Relaxed structures: Rh(111) on Y2Si2O7(110) (thortveitite structure)

The metal film is strained to fit the substrate, and the learned potential PET-MAD placed it. DFT then relaxed the substrate's upper half and the film's two nearest planes, with the rest of the film rigid.

The substrate's slab alone (42 O, 12 Si and 12 Y atoms), relaxed in r2SCAN+rVV10:
66
Lattice="4.7169 0 0 -2.098 16.8139 0 0 0 29.3741" pbc="T T F"
O 0.268 0.73 5.5
O -0.432 6.335 5.5
O -1.131 11.94 5.5
O 1.794 3.027 5.726
O 1.095 8.632 5.726
O 0.396 14.237 5.726
Y 2.767 4.925 6.073
Y 2.067 10.529 6.073
Y 1.368 16.134 6.073
Si 1.117 1.747 6.428
Si 0.417 7.352 6.428
Si -0.282 12.956 6.428
O 2.238 0.748 7.148
O 1.538 6.352 7.148
O 0.839 11.957 7.148
O 0.198 2.3 7.691
O -0.501 7.905 7.691
O -1.201 13.51 7.691
O 3.421 4.511 8.093
O 2.721 10.116 8.093
O 2.022 15.721 8.093
Si 4.29 3.315 8.805
Si 3.591 8.92 8.805
Si 2.891 14.525 8.805
Y 2.631 0.303 9.303
Y 1.932 5.907 9.303
Y 1.233 11.512 9.303
O 3.341 2.366 9.723
O 0.745 4.018 9.692
O 2.642 7.971 9.723
O 0.046 9.622 9.692
O 1.942 13.575 9.723
O -0.653 15.227 9.692
O 1.195 1.028 10.86
O 0.496 6.633 10.86
O -0.203 12.238 10.86
O 3.05 5.043 11.071
O 2.351 10.648 11.071
O 1.652 16.252 11.07
Y 1.903 3.099 11.366
Y 1.204 8.704 11.366
Y 0.504 14.308 11.366
Si 0.271 0.13 11.861
Si -0.428 5.734 11.861
Si -1.127 11.339 11.861
O 0.448 4.55 12.581
O -0.252 10.154 12.581
O -0.951 15.759 12.581
O 4.449 1.223 12.953
O 3.75 6.828 12.953
O 3.051 12.433 12.953
O 2.36 2.7 13.512
O 1.661 8.304 13.512
O 0.961 13.909 13.512
Si 3.509 1.728 14.223
Si 2.81 7.333 14.223
Si 2.111 12.938 14.223
Y 1.151 4.149 14.583
Y 0.451 9.753 14.583
Y -0.248 15.358 14.583
O 2.862 0.423 14.91
O 2.163 6.028 14.91
O 1.463 11.633 14.91
O 4.336 2.751 15.164
O 3.637 8.355 15.164
O 2.937 13.96 15.164

The strained film alone (52 Rh atoms), relaxed in r2SCAN+rVV10:
52
Lattice="4.7169 0 0 -2.098 16.8139 0 0 0 29.3741" pbc="T T F"
Rh 1.663 0.635 17.376
Rh 4.041 1.928 17.376
Rh 1.703 3.222 17.376
Rh 4.082 4.515 17.376
Rh 1.743 5.809 17.376
Rh -0.595 7.102 17.376
Rh 1.783 8.395 17.376
Rh -0.555 9.689 17.376
Rh 1.823 10.982 17.376
Rh -0.515 12.275 17.376
Rh 1.863 13.569 17.376
Rh -0.475 14.862 17.376
Rh 1.903 16.156 17.376
Rh 3.199 0.644 19.548
Rh 0.86 1.938 19.548
Rh 3.239 3.231 19.548
Rh 0.9 4.525 19.548
Rh 3.279 5.818 19.548
Rh 0.94 7.111 19.548
Rh 3.319 8.405 19.548
Rh 0.98 9.698 19.548
Rh -1.358 10.992 19.548
Rh 1.02 12.285 19.548
Rh -1.318 13.578 19.548
Rh 1.06 14.872 19.548
Rh -1.278 16.165 19.548
Rh 0.02 0.656 21.715
Rh 2.398 1.949 21.715
Rh 0.06 3.243 21.715
Rh 2.438 4.536 21.715
Rh 0.1 5.83 21.715
Rh 2.479 7.123 21.715
Rh 0.14 8.416 21.715
Rh 2.519 9.71 21.715
Rh 0.18 11.003 21.715
Rh 2.559 12.296 21.715
Rh 0.22 13.59 21.715
Rh 2.599 14.883 21.715
Rh 0.26 16.177 21.715
Rh 1.592 0.656 23.902
Rh 3.971 1.949 23.902
Rh 1.632 3.243 23.902
Rh 4.011 4.536 23.902
Rh 1.672 5.83 23.902
Rh -0.666 7.123 23.902
Rh 1.712 8.416 23.902
Rh -0.626 9.71 23.902
Rh 1.752 11.003 23.902
Rh -0.586 12.296 23.902
Rh 1.792 13.59 23.902
Rh -0.546 14.883 23.902
Rh 1.833 16.177 23.902
